Relaxed structures: R-3m KSmS2(0001) on P-3m1 La2O3(0001)

2 cells of KSmS2(0001) on 2 of La2O3(0001), with [1-210] along [11-20]; the film is strained by −4.6% and −4.6% in the plane and +2.8% along its normal. The learned potential PET-MAD placed the film on the substrate, for up to three pairs of terminations. DFT then relaxed up to 6 Å on each side of the interface, with the rest of the substrate held and the rest of the film rigid, and the same atoms of each slab alone.

The interface (6 K, 12 La, 18 O, 12 S and 6 Sm atoms), relaxed in r2SCAN+rVV10:
54
Lattice="3.9241 0 0 0 6.7967 0 0 0 53.76" pbc="T T F"
O 3.923 2.262 6.785
O 1.961 5.66 6.785
La 1.959 1.127 7.413
La 3.921 4.525 7.413
O 0.003 0.007 8.948
O 1.965 3.405 8.948
La 3.921 2.263 10.443
La 1.959 5.662 10.443
O 1.964 1.134 11.116
O 0.002 4.532 11.116
O 0 2.266 12.882
O 1.962 5.664 12.882
La 1.962 1.133 13.54
La 0 4.531 13.54
O 0 0 15.03
O 1.962 3.398 15.03
La 0 2.266 16.521
La 1.962 5.664 16.521
O 1.962 1.133 17.179
O 0 4.531 17.179
O 1.962 5.678 18.928
O 0 2.25 19.018
La 1.962 1.1 19.613
La 0 4.565 19.645
O 1.961 3.474 21.094
O 3.923 6.728 21.122
La 3.923 2.268 22.42
La 1.961 5.684 22.796
O 1.961 1.201 23.112
O 3.923 4.451 23.284
K 1.956 3.093 25.307
S 1.956 5.462 27.025
S 3.918 1.986 27.12
Sm 3.918 4.314 28.646
Sm 1.956 0.871 28.699
S 1.956 3.171 30.25
S 3.917 6.546 30.288
K 3.917 2.026 32.434
K 1.955 5.424 32.434
S 1.955 0.892 34.599
S 3.917 4.29 34.599
Sm 1.956 3.159 36.181
Sm 3.918 6.558 36.181
S 3.918 2.027 37.764
S 1.956 5.425 37.764
K 1.955 0.893 39.927
K 3.917 4.292 39.927
S 1.955 3.172 42.081
S 3.917 6.544 42.077
Sm 3.917 2.007 43.595
Sm 1.956 5.439 43.624
S 1.957 0.892 45.118
S 3.917 4.294 45.145
K 1.958 3.135 47.017

The strained slab of R-3m KSmS2(0001) alone (6 K, 12 S and 6 Sm atoms), relaxed in r2SCAN+rVV10:
24
Lattice="3.9241 0 0 0 6.7967 0 0 0 35.84" pbc="T T F"
K 1.95 3.185 6.983
S 3.912 2.026 8.814
S 1.95 5.438 8.834
Sm 1.95 0.883 10.412
Sm 3.912 4.314 10.431
S 1.95 3.155 12.015
S 3.912 6.576 12.017
K 3.912 2.033 14.174
K 1.95 5.432 14.174
S 1.949 0.899 16.339
S 3.911 4.298 16.339
Sm 1.95 3.167 17.922
Sm 3.912 6.565 17.922
S 3.912 2.034 19.505
S 1.95 5.433 19.505
K 1.95 0.9 21.667
K 3.912 4.299 21.667
S 1.949 3.179 23.822
S 3.911 6.551 23.818
Sm 3.911 2.014 25.336
Sm 1.95 5.446 25.364
S 1.951 0.9 26.859
S 3.912 4.301 26.886
K 1.952 3.143 28.758
